Relaxed crystal structures

BaB4S7 (Pmn21), relaxed in r2SCAN+rVV10:
{"group": "Pmn2_1", "cell": {"a": 13.306, "b": 5.557, "c": 5.356}, "sites": [["Ba", "2a", 0, 0.197, 0], ["B", "4b", 0.1242, 0.6711, 0.4051], ["B", "4b", 0.248, 0.1763, 0.4267], ["S", "2a", 0, 0.8123, 0.5227], ["S", "4b", 0.1279, 0.7096, 0.0485], ["S", "4b", 0.1276, 0.3407, 0.5035], ["S", "4b", 0.2382, 0.8447, 0.5497]]}

BaBS3 (P21/c), relaxed in r2SCAN+rVV10:
{"group": "P2_1/n", "cell": {"a": 5.261, "b": 6.815, "c": 15.164, "beta": 80.83}, "sites": [["Ba", "4e", 0.5497, 0.6233, 0.1664], ["B", "4e", 0.1665, 0.1185, 0.109], ["S", "4e", 0.4559, 0.1428, 0.0241], ["S", "4e", 0.0495, -0.1137, 0.1517], ["S", "4e", 0.0597, 0.3585, 0.1485]]}

SnB4S7 (Pmn21), relaxed in r2SCAN+rVV10:
{"group": "Pmn2_1", "cell": {"a": 13.26, "b": 5.473, "c": 5.294}, "sites": [["Sn", "2a", 0, 0.1241, 0], ["B", "4b", 0.1251, 0.6621, 0.2801], ["B", "4b", 0.2485, 0.171, 0.2994], ["S", "2a", 0, 0.8141, 0.3966], ["S", "4b", 0.1268, 0.331, 0.3898], ["S", "4b", 0.1273, 0.7062, 0.9213], ["S", "4b", 0.24, 0.8356, 0.422]]}

LiBS3 (Pnma), relaxed in r2SCAN+rVV10:
{"group": "Pnma", "cell": {"a": 5.548, "b": 9.054, "c": 6.266}, "sites": [["Li", "4a", 0, 0, 0], ["B", "4c", 0.0098, 0.25, 0.3986], ["S", "4c", 0.3639, 0.25, 0.3793], ["S", "8d", 0.0878, 0.5857, 0.4215]]}

LiBS3 (P21/c), relaxed in r2SCAN+rVV10:
{"group": "P2_1/c", "cell": {"a": 6.233, "b": 10.698, "c": 5.806, "beta": 111.52}, "sites": [["Li", "4e", 0.3622, 0.8525, 0.8149], ["B", "4e", 0.8737, 0.7278, 0.7183], ["S", "4e", 0.0582, 0.801, 1.0279], ["S", "4e", 0.6075, 0.8303, 0.5278], ["S", "4e", 0.7314, 0.5796, 0.7863]]}
